Relaxed structures: Fm-3m CaF2(111) on Pnma SrZnO2(100)

6 cells of CaF2(111) on 2 of SrZnO2(100), with [1-21] along [010]; the film is strained by +0.3% and −1.7% in the plane and +0.8% along its normal. The learned potential PET-MAD placed the film on the substrate, for up to three pairs of terminations. DFT then relaxed up to 6 Å on each side of the interface, with the rest of the substrate held and the rest of the film rigid, and the same atoms of each slab alone.

The interface (36 Ca, 72 F, 56 O, 28 Sr and 28 Zn atoms), relaxed in r2SCAN+rVV10:
220
Lattice="6.6658 0 0 0 11.318 0 0 0 53.76" pbc="T T F"
O 0.835 5.927 7.02
O 4.168 5.927 7.02
Zn 2.503 6.968 7.113
Zn 5.836 6.968 7.113
Sr 2.502 4.058 7.681
Sr 5.835 4.058 7.681
O 2.496 8.292 8.386
O 5.829 8.292 8.386
O 0.835 2.784 8.787
O 4.168 2.784 8.787
Zn 2.501 9.787 9.577
Zn 5.834 9.787 9.577
Sr 0.833 7.146 9.816
Sr 4.165 7.146 9.816
O 2.5 5.163 9.955
O 5.833 5.163 9.955
O 0.834 10.802 10.007
O 4.167 10.802 10.007
Sr 2.5 1.43 10.265
Sr 5.833 1.43 10.265
Zn 0.834 4.127 10.287
Zn 4.167 4.127 10.287
O 2.498 8.424 11.2
O 5.83 8.424 11.2
O 0.832 2.89 11.743
O 4.165 2.89 11.743
Sr 0.833 9.835 12.525
Sr 4.165 9.835 12.525
Zn 2.5 7.133 12.637
Zn 5.833 7.133 12.637
O 2.5 0.456 12.843
O 5.833 0.456 12.843
O 0.833 6.115 12.957
O 4.166 6.115 12.957
Zn 0.833 1.474 13.163
Zn 4.166 1.474 13.163
Sr 2.5 4.171 13.236
Sr 5.833 4.171 13.236
O 2.5 8.575 14.058
O 5.833 8.575 14.058
O 0.833 2.743 14.637
O 4.166 2.743 14.637
Sr 0.833 7.147 15.46
Sr 4.166 7.147 15.46
Zn 2.5 9.844 15.532
Zn 5.833 9.844 15.532
O 2.5 5.202 15.739
O 5.833 5.202 15.739
O 0.833 10.861 15.853
O 4.166 10.861 15.853
Sr 2.5 1.488 16.131
Sr 5.833 1.488 16.131
Zn 0.833 4.185 16.059
Zn 4.166 4.185 16.059
O 2.5 8.402 16.954
O 5.833 8.402 16.954
O 0.833 2.916 17.533
O 4.166 2.916 17.533
Zn 2.5 7.133 18.428
Zn 5.833 7.133 18.428
Sr 0.833 9.83 18.355
Sr 4.166 9.83 18.355
O 2.5 0.456 18.634
O 5.833 0.456 18.634
O 0.833 6.115 18.748
O 4.166 6.115 18.748
Zn 0.833 1.474 18.954
Zn 4.166 1.474 18.954
Sr 2.5 4.171 19.027
Sr 5.833 4.171 19.027
O 2.5 8.575 19.849
O 5.833 8.575 19.849
O 0.833 2.743 20.429
O 4.166 2.743 20.429
Sr 0.833 7.147 21.251
Sr 4.166 7.147 21.251
Zn 2.5 9.844 21.323
Zn 5.833 9.844 21.323
O 2.5 5.202 21.529
O 5.833 5.202 21.529
O 0.833 10.861 21.644
O 4.166 10.861 21.644
Zn 0.833 4.168 21.804
Zn 4.168 4.166 21.809
Sr 2.502 1.474 21.95
Sr 5.833 1.473 21.952
O 2.501 8.433 22.747
O 5.831 8.435 22.744
O 0.835 2.893 23.263
O 4.169 2.898 23.285
Zn 2.51 7.2 24.214
Zn 5.83 7.199 24.205
Sr 0.835 9.89 24.213
Sr 4.169 9.91 24.188
O 2.511 0.527 24.477
O 5.828 0.535 24.484
O 0.833 6.155 24.524
Sr 2.501 4.201 24.621
Sr 5.839 4.183 24.635
O 4.175 6.161 24.57
Zn 0.843 1.538 24.873
Zn 4.165 1.561 24.917
O 2.497 8.565 25.688
O 5.843 8.569 25.683
O 0.842 3.043 26.044
O 4.148 3.074 26.12
Sr 0.832 7.25 26.799
Sr 4.172 7.404 26.833
Zn 0.921 4.255 27.41
Zn 4.174 4.406 27.388
O 2.501 5.464 27.53
O 5.888 5.317 27.666
F 3.936 8.58 29.117
F 0.695 3.057 29.233
F 3.934 1.11 29.349
F 0.671 7.069 29.313
F 0.614 10.534 29.306
F 3.956 4.8 29.658
Ca 6.16 1.137 30.045
Ca 6.162 4.999 30.025
Ca 2.812 6.71 30.136
Ca 2.821 10.564 30.079
Ca 2.838 2.947 30.182
Ca 6.191 8.759 30.241
F 1.679 1.106 30.908
F 5.147 2.961 30.92
F 1.633 4.921 30.925
F 5.06 6.883 30.909
F 5.01 10.552 30.899
F 1.795 8.705 30.961
F 6.189 1.101 32.463
F 2.853 3.016 32.463
F 6.157 4.936 32.479
F 2.856 6.777 32.477
F 6.206 8.711 32.511
F 2.862 10.593 32.476
Ca 5.086 3.028 33.247
Ca 1.729 1.13 33.274
Ca 1.718 4.911 33.269
Ca 5.069 6.79 33.276
Ca 1.763 8.69 33.288
Ca 5.064 10.592 33.286
F 3.956 1.153 34.069
F 0.623 3.022 34.057
F 3.944 4.903 34.068
F 0.626 6.806 34.067
F 3.962 8.687 34.065
F 0.631 10.572 34.079
F 1.76 1.144 35.628
F 5.093 3.03 35.628
F 1.76 4.916 35.628
F 5.093 6.803 35.628
F 1.76 8.689 35.628
F 5.093 10.575 35.628
Ca 3.974 1.144 36.425
Ca 0.641 3.03 36.425
Ca 3.974 4.917 36.425
Ca 0.641 6.803 36.425
Ca 3.974 8.689 36.425
Ca 0.641 10.575 36.425
F 6.188 1.142 37.221
F 2.855 3.028 37.221
F 6.188 4.915 37.221
F 2.855 6.801 37.221
F 6.188 8.687 37.221
F 2.855 10.574 37.221
F 3.982 1.144 38.786
F 0.649 3.03 38.786
F 3.982 4.916 38.786
F 0.649 6.803 38.786
F 3.982 8.689 38.786
F 0.649 10.575 38.786
Ca 6.196 1.144 39.583
Ca 2.863 3.03 39.583
Ca 6.196 4.917 39.583
Ca 2.863 6.803 39.583
Ca 6.196 8.689 39.583
Ca 2.863 10.575 39.583
F 1.744 1.142 40.38
F 5.077 3.028 40.38
F 1.744 4.915 40.38
F 5.077 6.801 40.38
F 1.744 8.687 40.38
F 5.077 10.574 40.38
F 6.212 1.141 41.948
F 2.879 3.027 41.948
F 6.212 4.913 41.948
F 2.879 6.8 41.948
F 6.212 8.686 41.948
F 2.879 10.572 41.948
Ca 1.76 1.142 42.75
Ca 5.093 3.028 42.75
Ca 1.76 4.915 42.75
Ca 5.093 6.801 42.75
Ca 1.76 8.687 42.75
Ca 5.093 10.574 42.75
F 3.979 1.14 43.546
F 0.646 3.026 43.546
F 3.979 4.913 43.546
F 0.646 6.799 43.546
F 3.979 8.685 43.546
F 0.646 10.572 43.546
F 1.787 1.141 45.087
F 5.12 3.027 45.087
F 1.787 4.913 45.087
F 5.12 6.8 45.087
F 1.787 8.686 45.087
F 5.12 10.572 45.087
Ca 4.001 1.139 45.89
Ca 0.668 3.025 45.89
Ca 4.001 4.912 45.89
Ca 0.668 6.798 45.89
Ca 4.001 8.684 45.89
Ca 0.668 10.571 45.89
F 6.227 1.14 46.714
F 2.894 3.026 46.714
F 6.227 4.912 46.714
F 2.894 6.799 46.714
F 6.227 8.685 46.714
F 2.894 10.571 46.714

The strained slab of Fm-3m CaF2(111) alone (36 Ca and 72 F atoms), relaxed in r2SCAN+rVV10:
108
Lattice="6.6658 0 0 0 11.318 0 0 0 30.72" pbc="T T F"
F 3.959 1.16 6.674
F 0.627 3.046 6.675
F 3.96 4.933 6.675
F 0.626 6.818 6.673
F 3.959 8.705 6.674
F 0.627 10.591 6.675
Ca 6.184 1.16 7.485
Ca 2.851 3.046 7.485
Ca 6.184 4.932 7.484
Ca 2.85 6.818 7.484
Ca 6.183 8.704 7.484
Ca 2.85 10.591 7.484
F 1.733 1.159 8.285
F 5.067 3.046 8.285
F 1.734 4.932 8.285
F 5.066 6.818 8.284
F 1.732 8.705 8.284
F 5.067 10.591 8.284
F 6.2 1.159 9.826
F 2.867 3.046 9.826
F 6.2 4.932 9.826
F 2.868 6.818 9.826
F 6.2 8.705 9.826
F 2.867 10.591 9.825
Ca 1.752 1.159 10.625
Ca 5.085 3.045 10.625
Ca 1.752 4.932 10.625
Ca 5.085 6.818 10.625
Ca 1.752 8.704 10.625
Ca 5.084 10.59 10.625
F 3.969 1.159 11.42
F 0.636 3.045 11.42
F 3.969 4.932 11.42
F 0.636 6.818 11.42
F 3.969 8.704 11.421
F 0.636 10.59 11.42
F 1.77 1.158 12.982
F 5.102 3.045 12.982
F 1.77 4.931 12.982
F 5.102 6.817 12.982
F 1.77 8.704 12.982
F 5.102 10.59 12.982
Ca 3.984 1.158 13.779
Ca 0.651 3.045 13.779
Ca 3.984 4.931 13.779
Ca 0.651 6.817 13.779
Ca 3.984 8.704 13.779
Ca 0.651 10.59 13.779
F 6.198 1.157 14.575
F 2.865 3.043 14.575
F 6.198 4.929 14.575
F 2.865 6.816 14.575
F 6.198 8.702 14.575
F 2.865 10.588 14.575
F 3.991 1.158 16.14
F 0.658 3.045 16.14
F 3.991 4.931 16.14
F 0.658 6.817 16.14
F 3.991 8.704 16.14
F 0.658 10.59 16.14
Ca 6.206 1.158 16.937
Ca 2.873 3.045 16.937
Ca 6.206 4.931 16.937
Ca 2.873 6.817 16.937
Ca 6.206 8.704 16.937
Ca 2.873 10.59 16.937
F 1.754 1.157 17.734
F 5.087 3.043 17.734
F 1.754 4.929 17.734
F 5.087 6.816 17.734
F 1.754 8.702 17.734
F 5.087 10.588 17.734
F 6.222 1.155 19.302
F 2.889 3.042 19.302
F 6.222 4.928 19.302
F 2.889 6.814 19.302
F 6.222 8.701 19.302
F 2.889 10.587 19.302
Ca 1.769 1.157 20.104
Ca 5.102 3.043 20.104
Ca 1.769 4.929 20.104
Ca 5.102 6.815 20.104
Ca 1.769 8.702 20.104
Ca 5.102 10.588 20.104
F 3.989 1.155 20.9
F 0.656 3.041 20.9
F 3.989 4.927 20.9
F 0.656 6.813 20.9
F 3.989 8.7 20.9
F 0.656 10.586 20.9
F 1.797 1.155 22.441
F 5.13 3.042 22.441
F 1.797 4.928 22.441
F 5.13 6.814 22.441
F 1.797 8.7 22.441
F 5.13 10.587 22.441
Ca 4.011 1.154 23.244
Ca 0.678 3.04 23.244
Ca 4.011 4.926 23.244
Ca 0.678 6.813 23.244
Ca 4.011 8.699 23.244
Ca 0.678 10.585 23.244
F 6.236 1.154 24.068
F 2.903 3.041 24.068
F 6.236 4.927 24.068
F 2.903 6.813 24.068
F 6.236 8.7 24.068
F 2.903 10.586 24.068

The interface (36 Ca, 72 F, 56 O, 28 Sr and 28 Zn atoms), relaxed in r2SCAN+rVV10:
220
Lattice="6.6658 0 0 0 11.318 0 0 0 53.76" pbc="T T F"
O 2.501 0.58 7.003
O 5.834 0.58 7.003
Sr 0.835 10.023 7.226
Sr 4.168 10.023 7.226
Zn 0.835 1.593 7.387
Zn 4.168 1.593 7.387
O 2.501 8.606 8.182
O 5.833 8.606 8.182
O 0.831 2.663 8.861
O 4.163 2.663 8.861
Sr 0.831 7.117 9.606
Sr 4.164 7.117 9.606
Zn 2.5 9.799 9.756
Zn 5.833 9.799 9.756
O 0.833 10.814 9.833
O 4.166 10.814 9.833
Zn 0.834 4.197 10.046
Zn 4.167 4.197 10.046
O 2.499 5.306 10.012
O 5.832 5.306 10.012
Sr 2.499 1.556 10.264
Sr 5.832 1.556 10.264
O 2.496 8.426 11.121
O 5.829 8.426 11.121
O 0.832 2.927 11.665
O 4.165 2.927 11.665
Zn 2.5 7.133 12.547
Zn 5.833 7.133 12.547
Sr 0.832 9.834 12.527
Sr 4.165 9.834 12.527
O 2.5 0.456 12.754
O 5.833 0.456 12.754
O 0.833 6.115 12.868
O 4.166 6.115 12.868
Zn 0.833 1.474 13.074
Zn 4.166 1.474 13.074
Sr 2.5 4.171 13.146
Sr 5.833 4.171 13.146
O 2.5 8.575 13.969
O 5.833 8.575 13.969
O 0.833 2.743 14.548
O 4.166 2.743 14.548
Sr 0.833 7.147 15.37
Sr 4.166 7.147 15.37
Zn 2.5 9.844 15.443
Zn 5.833 9.844 15.443
O 2.5 5.202 15.649
O 5.833 5.202 15.649
O 0.833 10.861 15.763
O 4.166 10.861 15.763
Sr 2.5 1.488 16.042
Sr 5.833 1.488 16.042
Zn 0.833 4.185 15.969
Zn 4.166 4.185 15.969
O 2.5 8.402 16.864
O 5.833 8.402 16.864
O 0.833 2.916 17.444
O 4.166 2.916 17.444
Zn 2.5 7.133 18.338
Zn 5.833 7.133 18.338
Sr 0.833 9.83 18.266
Sr 4.166 9.83 18.266
O 2.5 0.456 18.545
O 5.833 0.456 18.545
O 0.833 6.115 18.659
O 4.166 6.115 18.659
Zn 0.833 1.474 18.865
Zn 4.166 1.474 18.865
Sr 2.5 4.171 18.937
Sr 5.833 4.171 18.937
O 2.5 8.575 19.76
O 5.833 8.575 19.76
O 0.833 2.743 20.339
O 4.166 2.743 20.339
Sr 0.833 7.147 21.162
Sr 4.166 7.147 21.162
Zn 2.5 9.844 21.234
Zn 5.833 9.844 21.234
O 2.5 5.202 21.44
O 5.833 5.202 21.44
O 0.833 10.861 21.554
O 4.166 10.861 21.554
Zn 0.832 4.224 21.734
Zn 4.168 4.223 21.74
Sr 2.502 1.492 21.751
Sr 5.834 1.495 21.781
O 2.495 8.393 22.657
O 5.832 8.393 22.661
O 0.839 2.934 23.173
O 4.162 2.929 23.18
Sr 0.813 9.784 24.03
Sr 4.162 9.804 24.005
O 4.161 6.059 24.343
Zn 2.501 7.178 24.313
Zn 5.819 7.163 24.314
O 2.508 0.476 24.425
O 5.843 0.533 24.427
O 0.831 6.073 24.356
Zn 0.889 1.543 24.511
Zn 4.133 1.544 24.531
Sr 2.501 4.243 24.645
Sr 5.838 4.214 24.683
O 5.787 8.727 25.491
O 2.513 8.756 25.467
O 0.867 2.721 26.084
O 4.199 2.738 26.1
Sr 5.88 1.203 26.916
Zn 2.452 9.834 26.932
Zn 5.686 9.578 27.1
Sr 2.55 1.595 27.277
O 4.092 10.806 27.542
O 0.741 10.504 27.617
F 2.189 3.445 29.137
F 2.111 7.492 29.246
F 5.476 9.144 29.223
F 5.471 1.885 29.262
F 5.434 5.583 29.318
F 2.21 0.257 29.516
Ca 1.03 9.502 29.839
Ca 4.368 11.15 29.971
Ca 0.961 5.688 30.082
Ca 4.293 7.429 30.103
Ca 4.355 3.739 30.158
Ca 1.008 1.886 30.374
F 3.22 9.373 30.817
F 6.592 3.771 30.936
F 3.14 5.536 30.863
F 6.56 7.5 30.902
F 6.521 11.268 30.863
F 3.293 1.938 31.031
F 4.321 7.482 32.418
F 1.026 9.418 32.426
F 4.356 11.25 32.449
F 4.4 3.793 32.501
F 1.023 5.634 32.464
F 1.005 1.846 32.577
Ca 6.58 7.536 33.227
Ca 3.215 9.399 33.221
Ca 3.279 1.835 33.297
Ca 6.575 3.777 33.315
Ca 3.229 5.631 33.278
Ca 6.554 11.238 33.266
F 5.459 1.849 34.068
F 2.137 3.745 34.063
F 5.459 5.661 34.073
F 2.121 7.519 34.056
F 5.44 9.373 34.052
F 2.127 11.274 34.065
F 3.258 1.855 35.625
F 6.591 3.741 35.625
F 3.258 5.628 35.625
F 6.591 7.514 35.625
F 3.258 9.4 35.625
F 6.591 11.287 35.625
Ca 5.472 1.855 36.422
Ca 2.139 3.741 36.422
Ca 5.472 5.628 36.422
Ca 2.139 7.514 36.422
Ca 5.472 9.4 36.422
Ca 2.139 11.287 36.422
F 1.02 1.853 37.218
F 4.353 3.74 37.218
F 1.02 5.626 37.218
F 4.353 7.512 37.218
F 1.02 9.399 37.218
F 4.353 11.285 37.218
F 5.48 1.855 38.783
F 2.147 3.741 38.783
F 5.48 5.628 38.783
F 2.147 7.514 38.783
F 5.48 9.4 38.783
F 2.147 11.287 38.783
Ca 1.028 1.855 39.58
Ca 4.361 3.741 39.58
Ca 1.028 5.628 39.58
Ca 4.361 7.514 39.58
Ca 1.028 9.4 39.58
Ca 4.361 11.287 39.58
F 3.242 1.853 40.376
F 6.575 3.74 40.376
F 3.242 5.626 40.376
F 6.575 7.512 40.376
F 3.242 9.399 40.376
F 6.575 11.285 40.376
F 1.044 1.852 41.945
F 4.377 3.739 41.945
F 1.044 5.625 41.945
F 4.377 7.511 41.945
F 1.044 9.397 41.945
F 4.377 11.284 41.945
Ca 3.258 1.853 42.747
Ca 6.591 3.74 42.747
Ca 3.258 5.626 42.747
Ca 6.591 7.512 42.747
Ca 3.258 9.399 42.747
Ca 6.591 11.285 42.747
F 5.477 1.851 43.542
F 2.144 3.738 43.542
F 5.477 5.624 43.542
F 2.144 7.51 43.542
F 5.477 9.397 43.542
F 2.144 11.283 43.542
F 3.285 1.852 45.084
F 6.618 3.738 45.084
F 3.285 5.625 45.084
F 6.618 7.511 45.084
F 3.285 9.397 45.084
F 6.618 11.284 45.084
Ca 5.499 1.85 45.887
Ca 2.167 3.737 45.887
Ca 5.499 5.623 45.887
Ca 2.167 7.509 45.887
Ca 5.499 9.396 45.887
Ca 2.167 11.282 45.887
F 1.059 1.851 46.711
F 4.392 3.737 46.711
F 1.059 5.624 46.711
F 4.392 7.51 46.711
F 1.059 9.396 46.711
F 4.392 11.283 46.711
